Relaxed structures: In2STe2

Films of In2STe2 with (100) faces were cut to different thicknesses. Each has the bulk's composition, and bare surfaces. Indices refer to the conventional cell of the ordered crystal (Imm2). The in-plane lattice was held at the bulk's, and all atoms relaxed.

In2STe2 (Imm2), relaxed in HSE06:
{"group": "Imm2", "cell": {"a": 4.396, "b": 12.746, "c": 6.137}, "sites": [["In", "4d", 0, 0.152, 0.999], ["S", "2a", 0, 0, 0.2335], ["Te", "4d", 0, 0.3495, 0.2047]]}

In2STe2 (Imm2), relaxed in r2SCAN+D4:
{"group": "Imm2", "cell": {"a": 4.373, "b": 12.743, "c": 5.949}, "sites": [["In", "4d", 0, 0.151, 0.0012], ["S", "2a", 0, 0, 0.2477], ["Te", "4d", 0, 0.3523, 0.1954]]}

The (100) surface of In2STe2 (Imm2), 4.4 Å film, relaxed in HSE06:
10
Lattice="12.751 0 0 0 6.1369 0 0 0 15.1758" pbc="T T F"
S 6.376 1.834 6.32
Te 1.999 1.922 6.289
Te 10.752 1.922 6.289
In 4.408 2.866 7.199
In 8.343 2.866 7.199
In 1.967 5.934 7.977
In 10.784 5.934 7.977
S 0 4.902 8.856
Te 4.376 4.991 8.886
Te 8.375 4.991 8.886

The (100) surface of In2STe2 (Imm2), 4.4 Å film, relaxed in PBEsol:
10
Lattice="12.5962 0 0 0 5.845 0 0 0 15.1758" pbc="T T F"
S 6.298 1.715 6.037
Te 1.834 1.921 6.429
Te 10.762 1.921 6.429
In 4.385 2.654 7.119
In 8.211 2.654 7.119
In 1.913 5.577 8.057
In 10.683 5.577 8.057
Te 4.464 4.844 8.747
Te 8.132 4.844 8.747
S 0 4.638 9.139

The (100) surface of In2STe2 (Imm2), 4.4 Å film, relaxed in r2SCAN:
10
Lattice="12.7899 0 0 0 6.0547 0 0 0 15.1758" pbc="T T F"
S 6.395 1.787 6.304
Te 2.002 1.92 6.279
Te 10.788 1.92 6.279
In 4.43 2.815 7.206
In 8.36 2.815 7.206
In 1.965 5.843 7.97
In 10.825 5.843 7.97
S 0 4.814 8.872
Te 4.393 4.947 8.896
Te 8.397 4.947 8.896

The (100) surface of In2STe2 (Imm2), 4.4 Å film, relaxed in r2SCAN+D4:
10
Lattice="12.7429 0 0 0 5.9482 0 0 0 15.1758" pbc="T T F"
S 6.371 1.757 6.229
Te 1.979 1.892 6.267
Te 10.764 1.892 6.267
In 4.421 2.759 7.185
In 8.322 2.759 7.185
In 1.95 5.733 7.991
In 10.793 5.733 7.991
S 0 4.731 8.947
Te 4.392 4.866 8.908
Te 8.351 4.866 8.908

The (100) surface of In2STe2 (Imm2), 6.5 Å film, relaxed in HSE06:
15
Lattice="12.751 0 0 0 6.1369 0 0 0 17.3516" pbc="T T F"
S 6.376 2.551 5.375
Te 2.245 1.386 6.167
Te 10.507 1.386 6.167
In 4.395 2.896 6.68
In 8.356 2.896 6.68
In 1.873 0.261 8.676
In 10.878 0.261 8.676
Te 4.437 4.835 8.676
Te 8.314 4.835 8.676
S 0 4.876 8.676
In 4.395 2.896 10.672
In 8.356 2.896 10.672
Te 2.245 1.386 11.185
Te 10.507 1.386 11.185
S 6.376 2.551 11.977

The (100) surface of In2STe2 (Imm2), 6.5 Å film, relaxed in PBEsol:
15
Lattice="12.5962 0 0 0 5.845 0 0 0 17.3516" pbc="T T F"
S 6.298 2.2 5.494
Te 2.06 1.428 6.192
Te 10.537 1.428 6.192
In 4.318 2.755 6.725
In 8.278 2.755 6.725
In 1.812 0.215 8.676
In 10.784 0.215 8.676
S 0 4.467 8.676
Te 4.438 4.747 8.676
Te 8.158 4.747 8.676
In 4.318 2.755 10.627
In 8.278 2.755 10.627
Te 2.06 1.428 11.159
Te 10.537 1.428 11.159
S 6.298 2.2 11.858

The (100) surface of In2STe2 (Imm2), 6.5 Å film, relaxed in r2SCAN:
15
Lattice="12.7899 0 0 0 6.0547 0 0 0 17.3516" pbc="T T F"
S 6.395 2.338 5.495
Te 2.176 1.441 6.175
Te 10.614 1.441 6.175
In 4.391 2.851 6.715
In 8.399 2.851 6.715
In 1.855 0.256 8.676
In 10.935 0.256 8.676
S 0 4.759 8.676
Te 4.457 4.841 8.676
Te 8.333 4.841 8.676
In 4.391 2.851 10.636
In 8.399 2.851 10.636
Te 2.176 1.441 11.176
Te 10.614 1.441 11.176
S 6.395 2.338 11.857

The (100) surface of In2STe2 (Imm2), 6.5 Å film, relaxed in r2SCAN+D4:
15
Lattice="12.7429 0 0 0 5.9482 0 0 0 17.3516" pbc="T T F"
S 6.371 2.212 5.548
Te 2.117 1.454 6.182
Te 10.625 1.454 6.182
In 4.365 2.801 6.725
In 8.378 2.801 6.725
In 1.836 0.243 8.676
In 10.906 0.243 8.676
S 0 4.621 8.676
Te 4.458 4.8 8.676
Te 8.285 4.8 8.676
In 4.365 2.801 10.627
In 8.378 2.801 10.627
Te 2.117 1.454 11.169
Te 10.625 1.454 11.169
S 6.371 2.212 11.803

The (100) surface of In2STe2 (Imm2), 8.7 Å film, relaxed in HSE06:
20
Lattice="12.751 0 0 0 6.1369 0 0 0 19.5274" pbc="T T F"
S 6.376 2.14 5.82
Te 2.109 1.589 6.156
Te 10.642 1.589 6.156
In 4.382 2.82 6.953
In 8.369 2.82 6.953
In 1.905 0.12 8.467
In 10.846 0.12 8.467
Te 4.427 4.932 8.751
Te 8.324 4.932 8.751
S 0 4.825 8.9
S 6.376 1.757 10.627
Te 1.948 1.863 10.777
Te 10.803 1.863 10.777
In 4.471 3.189 11.06
In 8.28 3.189 11.06
In 1.994 5.888 12.574
In 10.757 5.888 12.574
Te 4.267 4.658 13.372
Te 8.484 4.658 13.372
S 0 5.209 13.707

The (100) surface of In2STe2 (Imm2), 8.7 Å film, relaxed in PBEsol:
20
Lattice="12.5962 0 0 0 5.845 0 0 0 19.5274" pbc="T T F"
S 6.298 1.847 5.892
Te 1.952 1.617 6.213
Te 10.644 1.617 6.213
In 4.332 2.64 7.006
In 8.264 2.64 7.006
In 1.858 0.104 8.497
In 10.738 0.104 8.497
Te 4.451 4.807 8.743
Te 8.146 4.807 8.743
S 0 4.473 9.007
S 6.298 1.55 10.52
Te 1.848 1.884 10.784
Te 10.749 1.884 10.784
In 4.44 3.026 11.03
In 8.156 3.026 11.03
In 1.966 5.563 12.522
In 10.63 5.563 12.522
Te 4.346 4.54 13.315
Te 8.25 4.54 13.315
S 0 4.769 13.635

The (100) surface of In2STe2 (Imm2), 8.7 Å film, relaxed in r2SCAN:
20
Lattice="12.7899 0 0 0 6.0547 0 0 0 19.5274" pbc="T T F"
S 6.395 1.996 5.899
Te 2.083 1.615 6.158
Te 10.707 1.615 6.158
In 4.398 2.758 6.985
In 8.392 2.758 6.985
In 1.898 0.125 8.464
In 10.892 0.125 8.464
Te 4.454 4.909 8.747
Te 8.336 4.909 8.747
S 0 4.732 8.914
S 6.395 1.704 10.613
Te 1.941 1.882 10.78
Te 10.848 1.882 10.78
In 4.497 3.152 11.063
In 8.293 3.152 11.063
In 1.997 5.786 12.542
In 10.793 5.786 12.542
Te 4.312 4.642 13.369
Te 8.478 4.642 13.369
S 0 5.023 13.628

The (100) surface of In2STe2 (Imm2), 8.7 Å film, relaxed in r2SCAN+D4:
20
Lattice="12.7429 0 0 0 5.9482 0 0 0 19.5274" pbc="T T F"
S 6.371 1.897 5.925
Te 2.042 1.618 6.165
Te 10.701 1.618 6.165
In 4.384 2.7 6.993
In 8.359 2.7 6.993
In 1.883 0.121 8.464
In 10.86 0.121 8.464
Te 4.455 4.852 8.747
Te 8.288 4.852 8.747
S 0 4.612 8.928
S 6.371 1.638 10.599
Te 1.917 1.878 10.78
Te 10.826 1.878 10.78
In 4.488 3.095 11.063
In 8.254 3.095 11.063
In 1.988 5.674 12.534
In 10.755 5.674 12.534
Te 4.329 4.592 13.363
Te 8.414 4.592 13.363
S 0 4.871 13.602
